Relaxed structures: Cmc21 Zn2PN3(100) on Pbcn MgNb2O6(100)

1 cell of Zn2PN3(100) on 1 of MgNb2O6(100), with [001] along [001]; the film is strained by +4.5% and +1.9% in the plane and −2.0% along its normal. The learned potential PET-MAD placed the film on the substrate, for up to three pairs of terminations. DFT then relaxed up to 6 Å on each side of the interface, with the rest of the substrate held and the rest of the film rigid, and the same atoms of each slab alone.

The interface (6 Mg, 24 N, 12 Nb, 36 O, 8 P and 16 Zn atoms), relaxed in r2SCAN+rVV10:
102
Lattice="5.0143 0 0 0 5.6844 0 0 0 51.84" pbc="T T F"
Mg 3.998 4.141 6.772
O 3.194 2.431 7.111
O 0.052 0.307 7.33
O 0.667 3.428 7.289
O 2.66 5.32 7.389
Nb 3.706 1.192 8.279
Nb 1.221 4.658 8.453
O 2.055 0.807 9.515
O 4.57 4.962 9.594
O 4.615 2.15 9.731
O 2.126 3.562 9.771
Nb 1.233 1.805 10.962
Nb 3.752 3.886 10.972
O 2.867 2.243 11.877
O 0.36 3.442 11.877
O 0.442 0.645 12.1
O 2.949 5.04 12.1
Mg 3.761 0.938 13.221
Mg 1.254 4.747 13.221
O 2.065 0.645 14.342
O 4.572 5.04 14.342
O 4.654 2.243 14.565
O 2.147 3.442 14.565
Nb 1.264 1.794 15.477
Nb 3.771 3.89 15.477
O 2.911 2.14 16.677
O 0.403 3.544 16.677
O 0.403 0.702 16.843
O 2.911 4.982 16.843
Nb 3.771 1.048 18.043
Nb 1.264 4.636 18.043
O 2.147 0.6 18.955
O 4.654 5.085 18.955
O 4.572 2.197 19.178
O 2.065 3.487 19.178
Mg 1.254 1.904 20.299
Mg 3.761 3.78 20.299
O 2.949 2.197 21.42
O 0.442 3.487 21.42
O 0.36 0.6 21.644
O 2.867 5.085 21.644
Nb 1.237 4.648 22.544
Nb 3.755 1.052 22.564
O 2.131 0.655 23.795
O 4.639 5.027 23.788
O 4.637 2.142 23.91
O 2.134 3.56 23.894
Nb 1.304 1.809 25.142
Nb 3.759 3.846 25.109
O 2.939 2.215 25.884
O 0.453 3.49 25.894
O 0.707 0.906 26.633
O 3.147 4.707 26.611
Mg 1.246 4.809 27.078
Zn 1.084 1.882 28.546
Zn 3.626 3.596 28.613
N 3.046 1.727 28.73
N 0.578 3.865 28.714
N 0.201 0.567 29.993
P 3.471 0.868 30.004
P 0.979 4.714 30.044
N 2.698 4.997 29.985
N 3.098 1.639 31.4
N 0.581 3.891 31.385
Zn 1.08 1.896 31.533
Zn 3.576 3.62 31.544
Zn 3.59 0.783 33.118
Zn 1.079 4.739 33.124
N 0.59 1.028 33.272
N 3.095 4.496 33.272
P 0.994 1.855 34.608
N 2.714 2.127 34.606
N 0.208 3.396 34.609
P 3.501 3.669 34.608
N 0.598 1.012 35.935
N 3.101 4.51 35.934
Zn 3.591 0.806 36.101
Zn 1.08 4.715 36.101
Zn 1.082 1.878 37.678
Zn 3.588 3.645 37.678
N 3.104 1.667 37.844
N 0.594 3.856 37.846
N 0.208 0.554 39.173
P 3.501 0.826 39.171
P 0.994 4.697 39.171
N 2.714 4.969 39.169
N 3.101 1.668 40.497
N 0.598 3.854 40.498
Zn 1.081 1.885 40.676
Zn 3.591 3.635 40.676
Zn 3.595 0.78 42.206
Zn 1.089 4.742 42.206
N 0.595 1.047 42.413
N 3.105 4.475 42.412
P 0.976 1.853 43.795
N 2.712 2.12 43.792
N 0.205 3.403 43.791
P 3.483 3.67 43.795
Zn 3.665 0.679 44.976
Zn 1.155 4.842 44.977
N 0.551 1.006 45.097
N 3.058 4.516 45.098

The strained slab of Cmc21 Zn2PN3(100) alone (24 N, 8 P and 16 Zn atoms), relaxed in r2SCAN+rVV10:
48
Lattice="5.0143 0 0 0 5.6844 0 0 0 30.24" pbc="T T F"
N 3.043 1.724 6.914
N 0.536 3.891 6.914
Zn 1.133 2.035 7.024
Zn 3.64 3.58 7.025
N 0.182 0.604 8.216
P 3.465 0.871 8.209
P 0.958 4.744 8.21
N 2.689 5.011 8.217
N 3.089 1.673 9.598
N 0.582 3.942 9.599
Zn 1.078 1.955 9.794
Zn 3.585 3.66 9.794
Zn 3.581 0.83 11.333
Zn 1.075 4.786 11.333
N 0.581 1.073 11.506
N 3.09 4.543 11.505
P 0.989 1.901 12.84
N 2.709 2.173 12.838
N 0.203 3.442 12.841
P 3.495 3.715 12.84
N 0.592 1.058 14.166
N 3.095 4.557 14.165
Zn 3.586 0.852 14.332
Zn 1.074 4.762 14.332
Zn 1.076 1.924 15.909
Zn 3.583 3.691 15.909
N 3.098 1.713 16.076
N 0.588 3.902 16.077
N 0.203 0.6 17.404
P 3.495 0.873 17.403
P 0.989 4.743 17.403
N 2.709 5.015 17.401
N 3.095 1.714 18.728
N 0.592 3.9 18.73
Zn 1.075 1.931 18.908
Zn 3.586 3.682 18.907
Zn 3.589 0.826 20.437
Zn 1.083 4.789 20.438
N 0.589 1.093 20.645
N 3.099 4.521 20.644
P 0.97 1.899 22.026
N 2.707 2.166 22.023
N 0.199 3.449 22.023
P 3.477 3.716 22.026
Zn 3.659 0.725 23.207
Zn 1.149 4.889 23.208
N 0.545 1.052 23.329
N 3.052 4.562 23.329
